Relaxed surfaces of Na2BaBi3ReO13 (P-3)

Miller indices refer to the conventional cell with roughly a = 5.6 Å, c = 23.0 Å. A slab's termination, or an adsorbate's site, needn't be the most stable one. Unless it was free, the lattice is the bulk crystal's, which may come from another functional.

A (0001) slab (2 Ba, 6 Bi, 4 Na, 26 O and 2 Re atoms), relaxed in r2SCAN+rVV10 with the first 28 atoms held:
40
Lattice="5.6299 0 0 -2.815 4.8757 0 0 0 39.6041" pbc="T T F"
O 3.823 0.209 13.255
O 1.084 1.461 13.255
O 3.538 3.206 13.255
Bi 0 0 14.345
Bi 2.815 1.625 14.531
O 1.69 0.213 15.65
O 4.6 1.358 15.65
O 2.154 3.305 15.65
Na 0 3.25 16.645
Na 0 0 17.611
O 0.996 1.893 18.599
O -1.673 3.066 18.599
O 0.677 4.792 18.599
Bi 2.815 1.625 19.644
Bi 0 3.25 19.96
O 2.138 0.084 21.005
O 4.488 1.809 21.005
O 1.819 2.982 21.005
Na 0 0 21.993
Na 2.815 1.625 22.959
O 0.661 1.57 23.955
O -1.785 3.518 23.955
O 1.124 4.663 23.955
Bi 0 3.25 25.073
Bi 0 0 25.259
O -0.723 1.669 26.349
O 1.731 3.415 26.349
O -1.008 4.667 26.349
O 2.815 1.625 7.581
Re 2.815 1.625 9.276
O 1.952 0.242 9.886
O 4.444 1.57 9.886
O 2.048 3.064 9.886
Ba 0 3.25 11.553
Ba 2.815 1.625 28.051
O 0.766 1.812 29.719
O -1.629 3.306 29.719
O 0.863 4.634 29.719
Re 0 3.25 30.329
O 0 3.25 32.023

A (0001) slab (4 Ba, 12 Bi, 8 Na, 52 O and 4 Re atoms), relaxed in r2SCAN+rVV10 with the first 42 atoms held:
80
Lattice="5.6299 0 0 -2.815 4.8757 0 0 0 62.5316" pbc="T T F"
Bi 2.815 1.625 19.644
Bi 0 3.25 19.96
O 2.138 0.084 21.005
O 4.488 1.809 21.005
O 1.819 2.982 21.005
Na 0 0 21.993
Na 2.815 1.625 22.959
O 0.661 1.57 23.955
O -1.785 3.518 23.955
O 1.124 4.663 23.955
Bi 0 3.25 25.073
Bi 0 0 25.259
O -0.723 1.669 26.349
O 1.731 3.415 26.349
O -1.008 4.667 26.349
Ba 2.815 1.625 28.065
O 0.202 1.652 29.305
O -1.486 3.874 29.305
O 1.283 4.225 29.305
Re 0 3.25 29.951
O 2.815 1.625 30.828
O 0 3.25 31.704
Re 2.815 1.625 32.581
O 1.532 0.651 33.227
O 4.301 1.001 33.227
O 2.612 3.224 33.227
Ba 0 3.25 34.467
O 3.823 0.209 36.182
O 1.084 1.461 36.182
O 3.538 3.206 36.182
Bi 0 0 37.272
Bi 2.815 1.625 37.459
O 1.69 0.213 38.577
O 4.6 1.358 38.577
O 2.154 3.305 38.577
Na 0 3.25 39.572
Na 0 0 40.538
O 0.996 1.893 41.527
O -1.673 3.066 41.527
O 0.677 4.792 41.527
Bi 2.815 1.625 42.571
Bi 0 3.25 42.888
O 2.815 1.625 7.759
Re 2.815 1.625 9.453
O 1.97 0.23 10.062
O 4.446 1.592 10.062
O 2.029 3.054 10.062
Ba 0 3.25 11.745
O 3.859 0.263 13.403
O 1.113 1.402 13.403
O 3.473 3.211 13.403
Bi 0 0 14.498
Bi 2.815 1.625 14.674
O 1.699 0.205 15.772
O 4.604 1.369 15.772
O 2.143 3.302 15.772
Na 0 3.25 16.734
Na 0 0 17.687
O 0.999 1.895 18.625
O -1.673 3.063 18.625
O 0.674 4.793 18.625
O 2.141 0.083 43.906
O 4.488 1.813 43.906
O 1.816 2.981 43.906
Na 0 0 44.845
Na 2.815 1.625 45.797
O 0.672 1.573 46.759
O -1.789 3.507 46.759
O 1.116 4.671 46.759
Bi 0 3.25 47.857
Bi 0 0 48.033
O -0.658 1.665 49.128
O 1.702 3.473 49.128
O -1.044 4.613 49.128
Ba 2.815 1.625 50.787
O 0.786 1.821 52.47
O -1.631 3.284 52.47
O 0.844 4.646 52.47
Re 0 3.25 53.079
O 0 3.25 54.773
